Relaxed structures: Fm-3m K2O(111) on Cmc21 Rb2S3(110)

6 cells of K2O(111) on 2 of Rb2S3(110), with [1-21] along [001]; the film is strained by −1.5% and −4.9% in the plane and +4.0% along its normal. The learned potential PET-MAD placed the film on the substrate, for up to three pairs of terminations. DFT then relaxed up to 6 Å on each side of the interface, with the rest of the substrate held and the rest of the film rigid, and the same atoms of each slab alone.

The interface (60 K, 30 O, 24 Rb and 36 S atoms), relaxed in r2SCAN+rVV10:
150
Lattice="0 7.6384 0 -12.7751 0 0 0 0 50.4" pbc="T T F"
Rb -12.03 0.175 7.037
Rb -5.642 0.175 7.037
S -8.827 0.984 7.003
S -2.44 0.984 7.003
S -9.932 2.272 8.198
S -3.544 2.272 8.198
Rb -9.125 5.792 8.825
Rb -2.737 5.792 8.825
S -12.306 5.084 9.063
S -5.918 5.084 9.063
S -10.532 1.218 9.9
S -4.144 1.218 9.9
Rb -7.321 2.099 10.038
Rb -0.934 2.099 10.038
S -6.495 6.232 10.712
S -0.108 6.232 10.712
S -7.848 5.061 11.797
S -1.461 5.061 11.797
Rb -11.044 3.839 12.069
Rb -4.657 3.839 12.069
Rb -9.841 0.02 12.935
Rb -3.453 0.02 12.935
S -6.624 1.253 13.193
S -0.236 1.253 13.193
S -7.967 2.417 14.284
S -1.579 2.417 14.284
Rb -7.115 5.951 14.897
Rb -0.728 5.951 14.897
S -10.283 5.072 15.157
S -3.895 5.072 15.157
S -8.575 1.253 15.904
S -2.187 1.253 15.904
Rb -11.742 2.132 16.164
Rb -5.355 2.132 16.164
S -10.891 6.236 16.777
S -4.503 6.236 16.777
S -12.234 5.072 17.867
S -5.846 5.072 17.867
Rb -9.017 3.839 18.126
Rb -2.629 3.839 18.126
Rb -1.306 0.051 18.947
Rb -7.686 0.068 18.99
S -10.915 1.245 19.287
S -4.549 1.208 19.256
S -5.796 2.41 20.444
S -12.223 2.345 20.509
Rb -11.409 5.953 20.945
S -1.79 5.078 20.998
Rb -5.012 5.883 21.03
S -8.178 5.128 21.06
S -6.276 1.285 22.143
Rb -3.011 1.882 22.077
Rb -9.434 2.14 22.109
S -12.596 1.181 22.21
S -8.729 6.345 22.665
S -2.364 5.969 22.797
S -3.465 4.564 23.873
S -9.998 5.223 23.879
Rb -0.109 4.02 24.001
Rb -6.887 4.175 24.122
K -12.093 6.913 25.821
K -9.91 2.558 25.917
K -7.819 6.784 25.983
K -5.398 2.393 26.218
K -1.73 2.501 26.211
K -3.56 6.441 26.301
O -7.679 3.835 26.749
O -12.149 3.87 26.652
O -9.951 0.19 27.141
O -5.701 0.053 27.292
O -1.414 0.096 27.251
O -3.565 3.803 27.44
K -9.975 5.187 27.571
K -1.312 5.158 28.003
K -12.076 1.47 28.088
K -7.809 1.46 28.12
K -5.756 5.12 28.073
K -3.549 1.279 28.379
K -9.945 7.633 29.902
K -5.739 0.003 30.011
K -1.358 0.006 29.997
K -12.016 3.906 29.977
K -7.867 3.912 29.964
K -3.541 3.908 30.042
O -12.052 1.362 30.907
O -7.829 1.357 30.916
O -9.944 5.137 30.926
O -1.36 5.135 30.944
O -3.545 1.278 31.019
O -5.732 5.13 30.965
K -9.938 2.599 31.914
K -5.679 2.599 31.914
K -1.421 2.599 31.914
K -12.067 6.418 31.914
K -7.808 6.418 31.914
K -3.55 6.418 31.914
K -12.067 1.305 33.782
K -7.809 1.305 33.782
K -3.55 1.305 33.782
K -9.938 5.124 33.782
K -5.679 5.124 33.782
K -1.421 5.124 33.782
O -9.938 2.587 34.752
O -5.679 2.587 34.752
O -1.421 2.587 34.752
O -12.067 6.407 34.752
O -7.808 6.407 34.752
O -3.55 6.407 34.752
K -9.938 0.053 35.717
K -5.679 0.053 35.717
K -1.421 0.053 35.717
K -12.067 3.872 35.717
K -7.808 3.872 35.717
K -3.55 3.872 35.717
K -9.938 2.578 37.585
K -5.679 2.578 37.585
K -1.421 2.578 37.585
K -12.067 6.397 37.585
K -7.809 6.397 37.585
K -3.55 6.397 37.585
O -9.934 0.035 38.532
O -5.676 0.035 38.532
O -1.418 0.035 38.532
O -12.063 3.854 38.532
O -7.805 3.854 38.532
O -3.547 3.854 38.532
K -12.068 1.311 39.508
K -7.81 1.311 39.508
K -3.551 1.311 39.508
K -9.939 5.131 39.508
K -5.681 5.131 39.508
K -1.422 5.131 39.508
K -12.062 3.812 41.368
K -7.804 3.812 41.368
K -3.546 3.812 41.368
K -9.933 7.631 41.368
K -5.675 7.631 41.368
K -1.417 7.631 41.368
O -12.066 1.28 42.325
O -7.808 1.28 42.325
O -3.55 1.28 42.325
O -9.937 5.099 42.325
O -5.679 5.099 42.325
O -1.42 5.099 42.325
K -9.934 2.543 43.428
K -5.676 2.543 43.428
K -1.418 2.543 43.428
K -12.064 6.362 43.428
K -7.805 6.362 43.428
K -3.547 6.362 43.428

The strained slab of Fm-3m K2O(111) alone (60 K and 30 O atoms), relaxed in r2SCAN+rVV10:
90
Lattice="0 7.6384 0 -12.7751 0 0 0 0 30.72" pbc="T T F"
K -9.94 2.648 6.73
K -1.423 2.65 6.727
K -5.682 2.65 6.728
K -12.069 6.466 6.728
K -7.811 6.466 6.728
K -3.552 6.467 6.726
O -9.94 0.086 7.777
O -5.681 0.085 7.776
O -1.423 0.086 7.775
O -12.069 3.905 7.777
O -7.81 3.905 7.778
O -3.552 3.905 7.776
K -12.07 1.369 8.733
K -7.81 1.367 8.734
K -3.553 1.368 8.732
K -9.941 5.189 8.736
K -5.681 5.19 8.736
K -1.424 5.189 8.735
K -9.94 0.05 10.593
K -5.681 0.05 10.595
K -1.423 0.049 10.593
K -12.069 3.867 10.593
K -7.81 3.868 10.592
K -3.551 3.867 10.592
O -12.069 1.327 11.558
O -7.81 1.327 11.559
O -3.552 1.327 11.558
O -9.94 5.146 11.559
O -5.681 5.146 11.558
O -1.423 5.146 11.558
K -9.939 2.603 12.529
K -5.681 2.603 12.529
K -1.423 2.603 12.529
K -12.069 6.422 12.529
K -7.81 6.422 12.529
K -3.552 6.422 12.529
K -12.069 1.308 14.397
K -7.81 1.308 14.397
K -3.552 1.308 14.397
K -9.939 5.128 14.397
K -5.681 5.128 14.397
K -1.423 5.128 14.397
O -9.939 2.591 15.367
O -5.681 2.591 15.367
O -1.422 2.591 15.367
O -12.068 6.411 15.367
O -7.81 6.411 15.367
O -3.552 6.411 15.367
K -9.939 0.057 16.332
K -5.681 0.057 16.332
K -1.423 0.057 16.332
K -12.069 3.876 16.332
K -7.81 3.876 16.332
K -3.552 3.876 16.332
K -9.939 2.582 18.2
K -5.681 2.582 18.2
K -1.423 2.582 18.2
K -12.069 6.401 18.2
K -7.81 6.401 18.2
K -3.552 6.401 18.2
O -9.936 0.039 19.147
O -5.678 0.039 19.147
O -1.419 0.039 19.147
O -12.065 3.858 19.147
O -7.807 3.858 19.147
O -3.549 3.858 19.147
K -12.07 1.315 20.123
K -7.811 1.315 20.123
K -3.553 1.315 20.123
K -9.941 5.135 20.123
K -5.682 5.135 20.123
K -1.424 5.135 20.123
K -12.064 3.816 21.983
K -7.806 3.816 21.983
K -3.547 3.816 21.983
K -9.935 7.635 21.983
K -5.677 7.635 21.983
K -1.418 7.635 21.983
O -12.068 1.284 22.94
O -7.81 1.284 22.94
O -3.551 1.284 22.94
O -9.939 5.103 22.94
O -5.68 5.103 22.94
O -1.422 5.103 22.94
K -9.936 2.547 24.043
K -5.678 2.547 24.043
K -1.419 2.547 24.043
K -12.065 6.366 24.043
K -7.807 6.366 24.043
K -3.549 6.366 24.043
